Relaxed crystal structures

HfCuGa (P63/mmc), relaxed in r2SCAN:
{"group": "P6_3/mmc", "cell": {"a": 4.194, "c": 6.29}, "sites": [["Hf", "2a", 0, 0, 0], ["Cu", "2c", "1/3", "2/3", 0.25], ["Ga", "2d", "1/3", "2/3", 0.75]]}

HfCuGa (P63/mmc), relaxed in PBEsol:
{"group": "P6_3/mmc", "cell": {"a": 4.184, "c": 6.211}, "sites": [["Hf", "2a", 0, 0, 0], ["Cu", "2c", "1/3", "2/3", 0.25], ["Ga", "2d", "1/3", "2/3", 0.75]]}

Hf2Ni3Si (P63/mmc), relaxed in r2SCAN:
{"group": "P6_3/mmc", "cell": {"a": 4.951, "c": 7.731}, "sites": [["Hf", "4f", "1/3", "2/3", 0.0539], ["Ni", "6h", 0.8325, 0.665, 0.25], ["Si", "2a", 0, 0, 0]]}
